Relaxed surfaces of Sr3CuAu2 (Cmcm)

Miller indices refer to the conventional cell with roughly a = 4.3 Å, b = 11.4 Å, c = 13.7 Å. A slab's termination, or an adsorbate's site, needn't be the most stable one. Unless it was free, the lattice is the bulk crystal's, which may come from another functional.

A (113) slab (16 Au, 8 Cu and 24 Sr atoms), relaxed in r2SCAN+rVV10:
48
Lattice="6.1114 0 0 -1.4506 18.3901 0 0 0 25.7201" pbc="T T F"
Sr 1.428 5.604 7.912
Sr 4.639 17.848 7.912
Au 0.04 2.68 7.979
Cu 1.43 8.934 8.016
Sr 3.025 11.766 7.95
Au 3.095 15.032 8.027
Sr 4.52 8.122 8.609
Sr 3.068 1.981 8.656
Sr 0.051 14.219 8.676
Au -0.02 10.919 8.822
Au 4.536 4.901 8.909
Cu 1.692 17.052 8.925
Cu -0.167 6.215 10.703
Au 3.118 18.369 10.698
Au 1.568 12.362 10.839
Sr -0.091 2.913 11.028
Sr 1.466 9.06 11.028
Sr 3.111 15.166 11.06
Sr 2.997 5.4 11.629
Sr 4.652 11.494 11.663
Sr 0.089 17.647 11.662
Au 4.58 8.197 11.798
Au 3.027 2.186 11.912
Cu 0.198 14.345 11.921
Cu 4.36 3.507 13.799
Au 1.531 15.666 13.808
Au -0.023 9.656 13.922
Sr 4.469 0.205 14.059
Sr -0.095 6.358 14.057
Sr 1.561 12.452 14.092
Sr 1.447 2.686 14.661
Sr 3.092 8.792 14.693
Sr 4.649 14.939 14.692
Au 2.99 5.49 14.882
Cu 4.725 11.637 15.017
Au -0.011 17.873 15.023
Cu 2.866 0.8 16.795
Au 0.021 12.951 16.811
Au 4.578 6.933 16.898
Sr 4.507 3.633 17.045
Sr 0.038 9.73 17.111
Sr 1.49 15.871 17.064
Au 1.463 2.82 17.694
Cu 3.128 8.918 17.704
Au 4.518 15.172 17.741
Sr 6.03 0.004 17.809
Sr 1.532 6.086 17.77
Sr 3.129 12.248 17.808

A (010) slab (8 Au, 4 Cu and 12 Sr atoms), relaxed in r2SCAN+rVV10:
24
Lattice="4.3577 0 0 0 13.7483 0 0 0 24.4557" pbc="T T F"
Sr 0 3.437 7.638
Sr 0 7.997 7.761
Sr 0 12.626 7.761
Au 2.179 1.228 8.608
Au 2.179 5.646 8.608
Cu 2.179 10.311 8.761
Cu 2.179 3.437 9.985
Au 2.179 8.102 10.16
Au 2.179 12.52 10.16
Sr 0 1.137 10.938
Sr 0 5.737 10.938
Sr 0 10.311 11.03
Sr 2.179 3.437 13.426
Sr 2.179 8.011 13.518
Sr 2.179 12.611 13.518
Au 0 1.228 14.296
Au 0 5.646 14.296
Cu 0 10.311 14.471
Cu 0 3.437 15.694
Au 0 8.102 15.848
Au 0 12.521 15.848
Sr 2.179 1.122 16.694
Sr 2.179 5.752 16.694
Sr 2.179 10.311 16.818

A (001) slab (4 Au, 2 Cu and 6 Sr atoms), relaxed in r2SCAN+rVV10:
12
Lattice="4.3577 0 0 2.1789 5.7098 0 0 0 26.882" pbc="T T F"
Sr 2.179 4.226 7.642
Au 2.179 0.872 7.949
Sr 4.358 1.686 10.013
Cu 4.358 5.001 9.987
Au 2.179 0.816 12.22
Sr 2.179 4.139 12.292
Sr 4.358 1.57 14.59
Au 4.358 4.894 14.662
Cu 2.179 0.709 16.895
Sr 2.179 4.023 16.869
Au 4.358 4.838 18.933
Sr 4.358 1.484 19.24

A (041) slab (16 Au, 8 Cu and 24 Sr atoms), relaxed in r2SCAN+rVV10:
48
Lattice="4.3577 0 0 2.1789 28.0831 0 0 0 28.4595" pbc="T T F"
Sr 2.179 19.632 7.609
Au 4.358 21.89 8.015
Sr 2.179 15.341 8.667
Au 4.358 17.794 9.019
Sr 2.179 10.902 9.612
Cu 4.358 20.252 9.959
Cu 4.358 13.347 10.135
Sr 2.179 22.752 10.117
Sr 2.179 6.433 10.455
Au 4.358 8.799 10.932
Au 4.358 15.79 11.051
Sr 2.179 18.28 11.315
Sr 2.179 2.026 11.621
Au 4.358 4.493 11.904
Au 4.358 11.51 11.967
Sr 2.179 13.842 12.364
Sr 4.358 25.733 12.514
Cu 4.358 6.951 12.75
Sr 4.358 21.158 13.105
Cu 2.179 28.077 13.149
Sr 2.179 9.399 13.197
Au 2.179 23.49 13.474
Au 4.358 2.452 13.975
Sr 2.179 4.937 14.182
Sr 4.358 16.65 14.277
Au 2.179 19.135 14.484
Au 2.179 26.18 14.985
Sr 4.358 12.188 15.263
Cu 2.179 21.594 15.311
Sr 2.179 0.43 15.355
Cu 2.179 14.637 15.709
Sr 4.358 23.937 15.945
Sr 4.358 7.746 16.095
Au 2.179 10.077 16.492
Au 2.179 17.094 16.556
Sr 4.358 19.562 16.838
Sr 4.358 3.308 17.145
Au 2.179 5.798 17.409
Au 2.179 12.789 17.528
Sr 4.358 15.155 18.005
Cu 2.179 8.24 18.325
Sr 2.179 26.918 18.342
Cu 2.179 1.336 18.501
Sr 4.358 10.686 18.847
Au 2.179 3.793 19.44
Sr 4.358 6.247 19.792
Au 4.358 27.781 20.444
Sr 4.358 1.955 20.851

A (153) slab (24 Au, 12 Cu and 36 Sr atoms), relaxed in r2SCAN+rVV10:
72
Lattice="12.2999 0 0 -0.7207 15.0281 0 0 0 26.4391" pbc="T T F"
Sr 4.359 6.124 7.755
Sr 0.58 1.095 7.865
Sr 8.239 11.106 7.913
Au 2.923 3.246 8.543
Au 6.751 8.118 8.496
Cu 10.666 13.121 8.662
Cu 7.294 5.642 8.884
Au 3.548 0.483 8.968
Au 11.229 10.616 8.978
Sr 5.912 2.737 9.3
Sr 1.367 12.722 9.345
Sr 9.759 7.788 9.378
Sr 0.655 5.139 9.542
Sr 9.145 0.075 9.662
Sr 4.556 10.087 9.689
Au 3.039 7.236 10.342
Au 11.502 2.365 10.408
Cu 3.688 4.729 10.532
Cu 6.971 12.26 10.53
Au 11.471 14.605 10.641
Au 7.606 9.747 10.756
Sr 2.156 1.881 11.301
Sr 9.108 4.275 11.27
Sr 6.013 6.891 11.306
Sr 0.702 9.247 11.383
Sr 9.917 11.87 11.405
Sr 4.569 14.261 11.392
Au 11.393 6.467 12.003
Au 7.542 1.594 12.054
Cu 3.052 11.495 12.248
Cu 12.093 3.956 12.38
Au 7.593 13.822 12.522
Au 3.72 8.966 12.586
Sr 2.133 6.097 13.136
Sr 10.575 1.061 13.153
Sr 5.271 3.481 13.187
Sr 9.19 8.438 13.303
Sr 6.053 11.054 13.252
Sr 0.748 13.474 13.286
Au 3.73 0.713 13.917
Au 7.603 5.569 13.853
Cu 11.53 10.579 14.059
Cu 8.271 3.04 14.191
Au -0.07 8.068 14.436
Au 3.781 12.941 14.385
Sr 6.754 0.274 15.047
Sr 1.406 2.665 15.034
Sr 10.621 5.287 15.057
Sr 5.311 7.644 15.133
Sr 9.167 12.654 15.138
Sr 2.215 10.26 15.169
Au 3.718 4.788 15.683
Au 11.431 14.958 15.798
Cu 4.352 2.274 15.909
Cu 7.636 9.806 15.907
Au -0.179 12.17 16.031
Au 8.284 7.299 16.097
Sr 6.767 4.448 16.75
Sr 2.178 14.46 16.777
Sr 10.668 9.396 16.897
Sr 9.956 1.813 17.094
Sr 1.564 6.747 17.061
Sr 5.411 11.798 17.139
Au 0.094 3.919 17.461
Au 7.775 14.052 17.471
Cu 4.029 8.893 17.555
Cu 0.658 1.414 17.777
Au 4.573 6.417 17.943
Au 8.4 11.289 17.896
Sr 3.084 3.429 18.526
Sr 10.743 13.44 18.574
Sr 6.964 8.411 18.684

A (114) slab (16 Au, 8 Cu and 24 Sr atoms), relaxed in r2SCAN+rVV10:
48
Lattice="6.1114 0 0 0.1031 21.3126 0 0 0 26.274" pbc="T T F"
Au 0.27 20.368 7.951
Sr 1.621 1.749 8.243
Sr 3.336 19.259 8.38
Au 1.658 4.945 8.736
Sr 3.02 7.861 9.046
Cu 4.721 0.811 9.1
Sr 4.683 4.154 9.296
Cu 3.014 11.127 9.677
Au 6.145 7.023 9.934
Sr 4.56 13.975 9.936
Sr 6.1 10.252 10.141
Au 4.592 17.179 10.494
Au 1.55 12.988 10.712
Sr 0.124 19.97 10.932
Au 0.035 1.888 11.045
Sr 1.578 16.262 11.068
Cu 3.259 19.049 11.658
Sr 1.512 4.75 11.782
Sr 3.111 1.03 11.881
Cu 1.416 8.069 11.921
Au 4.617 3.895 12.554
Sr 4.588 7.128 12.67
Sr 3.032 10.828 12.687
Au 3.092 14.115 12.945
Au 6.126 9.845 13.329
Sr 0.075 13.132 13.587
Sr 4.631 16.832 13.604
Au 4.602 20.064 13.72
Sr 6.005 1.617 14.393
Cu 1.692 15.89 14.353
Sr 1.595 19.21 14.492
Cu 5.959 4.91 14.616
Au 2.969 0.759 15.229
Sr 1.529 7.698 15.206
Sr 2.984 3.989 15.342
Au 1.557 10.971 15.562
Au 4.627 6.78 15.78
Sr 3.119 13.708 16.133
Sr 4.659 9.985 16.338
Au 3.074 16.936 16.34
Cu 0.093 12.833 16.597
Sr 4.536 19.805 16.978
Cu 4.395 1.836 17.174
Sr 0.088 16.099 17.228
Au 1.45 19.015 17.538
Sr 5.883 4.7 17.894
Sr 1.383 0.898 18.031
Au 2.838 3.591 18.323

A (115) slab (20 Au, 10 Cu and 30 Sr atoms), relaxed in r2SCAN+rVV10:
60
Lattice="6.1114 0 0 1.6567 24.5644 0 0 0 28.9848" pbc="T T F"
Au 1.859 23.386 7.978
Sr 4.924 22.293 8.292
Sr 1.643 1.469 8.548
Cu 4.758 0.431 9.311
Au 1.677 4.563 9.408
Sr 4.701 3.717 9.885
Sr 3.036 7.416 10.017
Au 6.276 20.031 10.099
Sr 3.278 18.817 10.463
Au 6.158 6.492 10.815
Sr 1.736 22.62 10.898
Cu 3.017 10.585 10.97
Sr 6.104 9.667 11.344
Au 6.18 1.278 11.361
Sr 4.549 13.384 11.505
Cu 4.806 21.631 11.492
Sr 3.147 0.322 12.077
Au 1.54 12.325 12.18
Sr 1.534 4.035 12.421
Au 4.562 16.52 12.369
Cu 1.433 7.313 12.9
Sr 1.556 15.539 12.859
Au 4.635 3.105 13.093
Sr 6.192 19.241 13.085
Sr 4.608 6.292 13.555
Au 6.186 22.422 13.65
Cu 3.224 18.257 13.722
Sr 3.037 9.969 13.932
Sr 3.169 21.485 14.369
Au 6.134 8.929 14.475
Au 3.085 13.209 14.51
Sr 6.05 0.652 14.616
Sr 6.181 12.168 15.053
Cu 5.995 3.88 15.263
Au 4.69 24.279 15.335
Sr 4.61 15.845 15.43
Sr 3.026 2.896 15.9
Au 4.584 19.032 15.892
Sr 1.551 6.598 16.126
Cu 1.674 14.824 16.085
Au 4.657 5.617 16.615
Sr 1.573 18.102 16.564
Au 1.567 9.812 16.804
Sr 6.072 21.816 16.908
Cu 4.413 0.506 17.492
Sr 4.67 8.753 17.48
Sr 3.114 12.47 17.641
Au 3.039 20.859 17.624
Cu 6.202 11.552 18.015
Sr 3.028 24.082 18.087
Au 3.061 15.645 18.17
Sr 5.94 3.321 18.522
Au 2.942 2.106 18.885
Sr 6.182 14.721 18.967
Sr 4.517 18.421 19.1
Au 1.43 17.574 19.576
Cu 4.461 21.706 19.674
Sr 1.464 20.668 20.437
Sr 5.951 24.409 20.693
Au 2.905 23.316 21.006

A (031) slab (24 Au, 12 Cu and 36 Sr atoms), relaxed in r2SCAN+rVV10:
72
Lattice="4.3577 0 0 0 42.7965 0 0 0 29.6302" pbc="T T F"
Sr 0 35.132 7.704
Au 2.179 37.404 7.991
Sr 0 30.928 9
Au 2.179 33.39 9.223
Sr 2.179 6.959 9.465
Au 0 9.25 9.624
Cu 2.179 35.886 10.03
Sr 0 38.365 10.051
Sr 0 26.575 10.187
Cu 2.179 29.032 10.58
Sr 2.179 2.813 11.003
Au 0 5.276 11.07
Sr 0 22.18 11.264
Au 2.179 31.514 11.366
Sr 0 34.002 11.494
Sr 2.179 10.342 11.627
Au 2.179 24.558 11.618
Cu 0 7.823 11.729
Sr 2.179 41.419 12.277
Au 2.179 27.313 12.518
Cu 0 0.97 12.727
Sr 0 17.867 12.661
Au 2.179 20.337 12.816
Sr 0 29.653 12.788
Sr 2.179 36.958 13.142
Au 0 3.486 13.311
Sr 2.179 5.995 13.282
Au 0 39.287 13.384
Cu 2.179 22.828 13.544
Sr 0 13.559 13.791
Sr 0 25.284 13.856
Cu 2.179 15.935 14.29
Sr 2.179 32.555 14.554
Au 0 35.035 14.628
Sr 0 9.05 14.743
Au 0 42.063 14.735
Sr 2.179 1.615 14.887
Au 2.179 11.399 14.896
Au 2.179 18.427 15.002
Sr 0 20.907 15.076
Cu 0 37.527 15.34
Sr 2.179 28.178 15.774
Sr 2.179 39.903 15.839
Cu 0 30.634 16.086
Au 2.179 14.174 16.246
Sr 0 4.67 16.349
Au 2.179 7.179 16.319
Sr 0 16.504 16.488
Sr 2.179 23.808 16.842
Au 0 33.125 16.814
Cu 2.179 9.695 16.903
Sr 2.179 35.594 16.969
Au 0 26.149 17.112
Sr 0 12.043 17.354
Cu 2.179 2.842 17.901
Sr 0 0.323 18.003
Au 0 28.904 18.012
Sr 2.179 19.459 18.136
Au 0 21.947 18.264
Sr 2.179 31.282 18.366
Au 2.179 5.389 18.561
Sr 0 7.852 18.627
Cu 0 24.429 19.05
Sr 2.179 26.887 19.443
Sr 2.179 15.096 19.579
Cu 0 17.575 19.6
Au 2.179 1.416 20.006
Sr 0 3.706 20.165
Au 0 20.072 20.408
Sr 2.179 22.533 20.63
Au 0 16.057 21.64
Sr 2.179 18.329 21.926

A (133) slab (20 Au, 10 Cu and 30 Sr atoms), relaxed in r2SCAN+rVV10:
60
Lattice="8.6792 0 0 1.1665 16.2167 0 0 0 26.0429" pbc="T T F"
Sr 6.419 4.862 7.704
Sr 1.08 10.219 7.83
Sr 4.381 15.655 7.809
Cu 0.813 4.667 8.27
Au 8.656 7.088 8.338
Au 4.193 10.048 8.333
Au 7.506 15.351 8.303
Au 5.39 1.825 8.432
Cu 3.351 12.487 8.507
Sr 8.474 1.62 8.577
Sr 3.083 7.041 8.646
Sr 6.416 12.391 8.616
Sr 3.128 3.3 10.037
Sr 6.482 8.65 10.112
Sr 1.087 14.06 10.112
Cu 6.338 3.21 10.416
Au 4.334 13.845 10.497
Au 2.018 0.362 10.639
Au 5.304 5.639 10.567
Au 1.046 8.589 10.601
Cu 8.705 11.039 10.74
Sr 5.25 0.061 11.037
Sr 8.532 5.489 11.033
Sr 3.214 10.849 11.11
Sr 8.547 1.797 12.571
Sr 3.21 7.15 12.658
Sr 6.493 12.584 12.663
Cu 2.985 1.641 12.768
Au 0.99 12.324 12.877
Au 6.388 7.062 12.982
Au 2.073 4.086 13.061
Au 8.638 15.041 13.166
Cu 5.477 9.507 13.275
Sr 5.252 3.998 13.385
Sr 3.135 14.781 13.38
Sr 8.594 9.351 13.472
Sr 5.248 0.299 14.933
Sr 8.609 5.659 15.01
Sr 3.212 11.087 15.006
Cu 8.435 0.109 15.302
Au 7.416 2.559 15.442
Au 6.443 10.786 15.404
Au 3.157 5.509 15.476
Au 5.294 13.52 15.546
Cu 2.124 7.938 15.627
Sr 1.98 2.498 15.931
Sr 8.541 13.305 15.931
Sr 5.334 7.848 16.005
Sr 5.378 4.107 17.396
Sr 3.212 14.974 17.427
Sr 8.667 9.528 17.465
Cu 6.277 14.877 17.536
Au 3.071 9.323 17.611
Au 4.268 1.1 17.71
Au 8.485 4.06 17.705
Au 2.122 12.014 17.74
Cu 7.649 6.481 17.773
Sr 7.382 0.929 18.213
Sr 5.247 11.709 18.234
Sr 2.043 6.286 18.339

A (150) slab (24 Au, 12 Cu and 36 Sr atoms), relaxed in r2SCAN+rVV10:
72
Lattice="12.2999 0 0 0 13.7483 0 0 0 26.9829" pbc="T T F"
Sr 12.107 10.311 7.93
Au 1.991 8.105 7.998
Au 1.991 12.517 7.998
Sr 12.201 1.151 8.067
Sr 12.201 5.724 8.067
Cu 2.047 3.437 8.167
Sr 5.062 3.437 8.721
Sr 5.009 7.993 8.718
Sr 5.009 12.629 8.718
Cu 2.796 10.311 9.123
Au 2.898 1.221 9.269
Au 2.898 5.653 9.269
Au 10.738 8.095 9.801
Au 10.738 12.527 9.801
Cu 10.834 3.437 9.948
Sr 8.376 10.311 9.866
Sr 8.415 1.143 9.997
Sr 8.415 5.731 9.997
Sr 1.387 8.02 10.947
Sr 1.387 12.602 10.947
Sr 1.449 3.437 11.039
Cu 11.362 10.311 11.044
Au 11.451 1.221 11.211
Au 11.451 5.653 11.211
Au 6.789 8.105 11.597
Au 6.789 12.517 11.597
Cu 6.891 3.437 11.791
Sr 4.503 10.311 11.993
Sr 4.563 1.137 12.095
Sr 4.563 5.737 12.095
Sr 9.835 8.011 12.822
Sr 9.835 12.611 12.822
Sr 9.904 3.437 12.913
Cu 7.507 10.311 12.93
Au 7.595 1.233 13.131
Au 7.595 5.641 13.131
Au 3.007 8.107 13.852
Au 3.007 12.515 13.852
Cu 3.095 3.437 14.053
Sr 0.698 10.311 14.07
Sr 0.767 1.137 14.161
Sr 0.767 5.737 14.161
Sr 6.04 8.011 14.888
Sr 6.04 12.612 14.888
Sr 6.1 3.437 14.989
Cu 3.711 10.311 15.192
Au 3.813 1.231 15.386
Au 3.813 5.643 15.386
Au 11.452 8.095 15.772
Au 11.452 12.527 15.772
Cu 11.541 3.437 15.939
Sr 9.153 10.311 15.944
Sr 9.215 1.146 16.036
Sr 9.215 5.728 16.036
Sr 2.187 8.018 16.986
Cu 12.068 10.311 17.035
Sr 2.187 12.605 16.986
Sr 2.226 3.437 17.117
Au 12.164 1.221 17.182
Au 12.164 5.653 17.182
Au 7.704 8.096 17.714
Au 7.704 12.527 17.714
Cu 7.806 3.437 17.86
Sr 5.594 1.119 18.265
Sr 5.594 5.755 18.265
Sr 5.54 10.311 18.261
Cu 8.555 10.311 18.816
Sr 10.701 8.025 18.916
Sr 10.701 12.598 18.916
Au 8.612 1.231 18.985
Au 8.612 5.643 18.985
Sr 10.796 3.437 19.053

A (130) slab (16 Au, 8 Cu and 24 Sr atoms), relaxed in r2SCAN+rVV10:
48
Lattice="8.6792 0 0 0 13.7483 0 0 0 25.249" pbc="T T F"
Sr 6.236 3.437 8.038
Au 3.13 8.105 7.995
Au 3.13 12.517 7.995
Sr 6.186 7.984 8.058
Sr 6.186 12.638 8.058
Cu 3.215 3.437 8.154
Sr 0.972 10.311 8.4
Sr 1.069 1.145 8.528
Sr 1.069 5.729 8.528
Cu 4.135 10.311 8.943
Au 4.259 1.225 9.06
Au 4.259 5.649 9.06
Au 8.537 8.102 10.463
Au 8.537 12.521 10.463
Cu 0.012 3.437 10.62
Sr 3.085 8.018 11.007
Sr 3.085 12.604 11.007
Sr 3.18 3.437 11.091
Sr 6.487 1.146 11.437
Sr 6.487 5.728 11.437
Sr 6.406 10.311 11.352
Cu 0.854 10.311 11.602
Au 0.992 1.226 11.784
Au 0.992 5.648 11.784
Au 5.354 8.1 13.465
Au 5.354 12.522 13.465
Cu 5.492 3.437 13.647
Sr 8.538 8.02 13.812
Sr 8.538 12.603 13.812
Sr 8.619 3.437 13.897
Sr 3.261 1.144 14.242
Sr 3.261 5.73 14.242
Sr 3.166 10.311 14.158
Cu 6.335 10.311 14.629
Au 6.488 1.228 14.786
Au 6.488 5.646 14.786
Au 2.087 8.099 16.189
Au 2.087 12.523 16.189
Cu 2.211 3.437 16.306
Sr 5.277 8.019 16.721
Sr 5.277 12.603 16.721
Sr 5.374 3.437 16.849
Cu 3.131 10.311 17.095
Sr 0.16 1.11 17.191
Sr 0.16 5.764 17.191
Sr 0.11 10.311 17.211
Au 3.216 1.231 17.254
Au 3.216 5.643 17.254

A (021) slab (8 Au, 4 Cu and 12 Sr atoms), relaxed in r2SCAN+rVV10:
24
Lattice="4.3577 0 0 2.1789 14.8868 0 0 0 26.5354" pbc="T T F"
Au 2.179 8.813 7.689
Sr 4.358 6.522 7.761
Au 2.179 5.025 9.534
Sr 4.358 10.094 9.578
Sr 4.358 2.576 9.715
Cu 2.179 7.62 9.935
Sr 2.179 13.443 11.4
Cu 2.179 0.934 11.608
Sr 4.358 5.966 11.67
Au 2.179 3.49 11.954
Au 4.358 11.474 12.745
Sr 2.179 9.141 12.827
Sr 4.358 1.809 13.709
Au 4.358 14.363 13.791
Au 4.358 7.46 14.581
Sr 2.179 4.984 14.866
Cu 4.358 10.016 14.927
Sr 2.179 12.394 15.135
Cu 4.358 3.33 16.6
Sr 2.179 8.374 16.82
Sr 2.179 0.856 16.957
Au 4.358 5.925 17.002
Au 4.358 2.137 18.846
Sr 2.179 4.428 18.774

A (021) slab (12 Au, 6 Cu and 18 Sr atoms), relaxed in r2SCAN+rVV10:
36
Lattice="4.3577 0 0 2.1789 14.8868 0 0 0 31.8085" pbc="T T F"
Sr 4.358 6.559 7.784
Au 2.179 8.841 7.759
Au 2.179 5.063 9.549
Sr 4.358 2.624 9.666
Sr 4.358 10.071 9.672
Cu 2.179 7.636 9.998
Sr 2.179 13.437 11.303
Cu 2.179 0.977 11.486
Sr 4.358 5.979 11.719
Au 2.179 3.527 11.959
Au 4.358 11.456 12.776
Sr 2.179 9.118 12.946
Sr 4.358 1.826 13.609
Au 4.358 14.362 13.598
Au 4.358 7.395 14.655
Sr 2.179 4.908 14.956
Cu 4.358 10.013 15.063
Sr 2.179 12.469 15.053
Cu 4.358 3.127 16.746
Sr 2.179 0.671 16.756
Sr 2.179 8.232 16.852
Au 4.358 5.745 17.154
Sr 4.358 11.314 18.2
Au 2.179 13.665 18.21
Sr 2.179 4.022 18.863
Au 4.358 1.684 19.032
Au 2.179 9.613 19.85
Sr 4.358 7.161 20.09
Cu 2.179 12.163 20.322
Sr 4.358 14.59 20.505
Cu 2.179 5.504 21.81
Sr 4.358 3.069 22.136
Sr 4.358 10.516 22.143
Au 2.179 8.077 22.26
Au 2.179 4.299 24.05
Sr 4.358 6.581 24.025

A (110) slab (12 Au, 6 Cu and 18 Sr atoms), relaxed in r2SCAN+rVV10:
36
Lattice="6.1114 0 0 0 13.7483 0 0 0 26.4964" pbc="T T F"
Sr 1.518 3.437 7.772
Sr 1.385 8.008 7.8
Sr 1.385 12.615 7.8
Au 4.532 8.104 9.009
Au 4.532 12.519 9.009
Cu 4.741 3.437 9.074
Au 0.043 1.229 9.444
Au 0.043 5.646 9.444
Cu 5.949 10.311 9.364
Sr 3.109 1.143 10.618
Sr 3.109 5.731 10.618
Sr 2.996 10.311 10.611
Sr 0.024 3.437 11.797
Sr 6.028 8.007 11.762
Sr 6.028 12.615 11.762
Cu 3.196 3.437 13.018
Au 3.02 8.096 12.965
Au 3.02 12.526 12.965
Au 4.542 1.222 13.532
Au 4.542 5.652 13.532
Cu 4.366 10.311 13.478
Sr 1.534 1.133 14.735
Sr 1.534 5.741 14.735
Sr 1.426 10.311 14.699
Sr 4.566 3.437 15.885
Sr 4.453 8.017 15.879
Sr 4.453 12.605 15.879
Cu 1.613 3.437 17.132
Au 1.408 8.103 17.052
Au 1.408 12.52 17.052
Cu 2.821 10.311 17.422
Au 3.03 1.23 17.488
Au 3.03 5.645 17.488
Sr 0.066 1.134 18.696
Sr 0.066 5.741 18.696
Sr 6.044 10.311 18.725

A (221) slab (24 Au, 12 Cu and 36 Sr atoms), relaxed in r2SCAN+rVV10:
72
Lattice="6.1114 0 0 1.5536 27.7963 0 0 0 29.3229" pbc="T T F"
Sr 1.452 3.366 7.837
Sr 1.372 7.821 8.468
Cu 4.667 3.165 9.139
Sr 1.382 12.352 9.094
Au 6.135 1.012 9.383
Au 4.511 7.741 9.685
Sr 1.52 16.865 9.693
Au 6.124 5.271 9.803
Sr 3.081 0.66 10.311
Cu 5.937 9.863 10.341
Au 4.523 12.09 10.283
Sr 1.373 21.388 10.357
Sr 3.071 5.176 10.974
Cu 4.738 16.686 10.992
Sr 1.509 25.965 11.007
Au 6.157 14.453 11.057
Sr 2.979 9.688 11.581
Au 4.515 21.352 11.565
Au 6.159 18.822 11.657
Sr 6.125 2.781 11.85
Sr 3.11 14.206 12.209
Cu 5.934 23.48 12.232
Au 4.591 25.749 12.178
Sr 6.001 7.255 12.418
Sr 3.118 18.749 12.822
Cu 3.2 2.54 12.995
Sr 6.021 11.795 13.033
Au 4.585 0.277 13.13
Sr 2.998 23.306 13.495
Au 2.991 7.161 13.62
Sr 6.151 16.306 13.684
Au 4.521 4.669 13.863
Au 3.008 11.539 14.214
Sr 1.558 0.013 14.294
Sr 6.034 20.834 14.257
Cu 4.351 9.276 14.432
Cu 3.211 16.135 14.891
Sr 6.004 25.398 15.029
Sr 1.528 4.577 15.066
Au 4.554 13.871 15.109
Au 3.041 20.742 15.459
Sr 1.411 9.105 15.639
Au 4.571 18.25 15.703
Sr 4.564 2.105 15.828
Au 2.977 25.134 16.193
Sr 1.541 13.616 16.29
Cu 4.362 22.871 16.327
Sr 4.444 6.662 16.501
Sr 1.561 18.156 16.905
Cu 1.628 1.931 17.09
Sr 4.452 11.205 17.114
Au 4.525 27.458 17.145
Sr 1.437 22.63 17.472
Au 1.403 6.589 17.666
Sr 4.583 15.723 17.742
Au 3.047 4.059 17.758
Cu 2.824 8.725 18.331
Au 1.405 10.958 18.266
Sr 4.491 20.235 18.348
Sr 7.606 27.242 18.316
Sr 6.189 4.023 18.966
Au 3.039 13.321 19.04
Cu 1.625 15.548 18.982
Sr 4.481 24.751 19.012
Au 1.438 20.14 19.52
Sr 6.042 8.546 19.63
Au 3.051 17.67 19.638
Au 1.427 24.399 19.94
Sr 6.18 13.059 20.229
Cu 2.895 22.246 20.183
Sr 6.19 17.59 20.855
Sr 6.11 22.045 21.485

A (116) slab (24 Au, 12 Cu and 36 Sr atoms), relaxed in r2SCAN+rVV10:
72
Lattice="6.1114 0 0 3.2103 28.0312 0 0 0 30.9418" pbc="T T F"
Au 3.44 26.666 8.008
Sr 6.508 25.558 8.237
Sr 1.67 1.224 8.791
Cu 4.786 0.135 9.466
Au 1.7 4.227 9.902
Au 7.861 23.167 9.858
Sr 4.858 21.976 10.135
Sr 4.725 3.348 10.307
Sr 3.048 7.017 10.727
Sr 3.317 25.683 10.86
Cu 6.39 24.636 11.374
Au 6.171 6.031 11.455
Au 0.096 0.807 11.584
Au 6.227 19.577 11.778
Cu 3.019 10.089 11.925
Sr 3.238 18.33 12.051
Sr 6.108 9.146 12.227
Sr 6.385 27.829 12.224
Sr 4.541 12.836 12.666
Sr 7.796 22.089 12.767
Sr 1.558 3.458 12.866
Au 1.537 11.728 13.262
Cu 4.76 21.061 13.297
Au 4.662 2.476 13.461
Cu 1.445 6.678 13.596
Au 7.771 25.242 13.581
Au 4.542 15.892 13.77
Sr 4.623 5.608 14.171
Sr 7.652 14.875 14.186
Sr 4.758 24.233 14.2
Sr 6.158 18.551 14.695
Sr 3.042 9.241 14.829
Sr 9.291 27.937 14.786
Au 6.139 8.161 15.291
Cu 3.196 17.511 15.255
Au 6.268 26.95 15.422
Au 6.161 21.664 15.52
Cu 6.023 3.071 15.687
Au 3.079 12.421 15.651
Sr 6.177 11.341 16.113
Sr 3.061 2.031 16.246
Sr 3.138 20.677 16.155
Sr 7.671 24.38 16.741
Sr 1.567 5.708 16.756
Sr 4.596 14.974 16.771
Au 4.677 4.69 17.172
Cu 1.662 13.904 17.345
Au 4.658 23.371 17.36
Au 4.557 18.106 17.481
Cu 7.669 27.552 17.645
Au 1.57 8.854 17.679
Sr 7.661 17.124 18.076
Sr 4.633 26.524 18.174
Sr 4.677 7.746 18.276
Sr 3.11 11.437 18.714
Sr 6.044 20.784 18.718
Sr 5.981 2.252 18.891
Cu 6.199 10.493 19.017
Au 2.992 1.005 19.164
Au 3.011 19.775 19.358
Au 3.047 14.551 19.487
Cu 6.039 23.977 19.568
Sr 3.001 22.93 20.082
Sr 6.17 13.565 20.214
Sr 4.494 17.234 20.635
Sr 7.571 26.637 20.807
Au 7.519 16.355 21.04
Au 4.568 25.446 21.084
Cu 4.433 20.447 21.476
Sr 7.548 19.358 22.151
Sr 5.921 23.055 22.705
Au 2.878 21.948 22.934
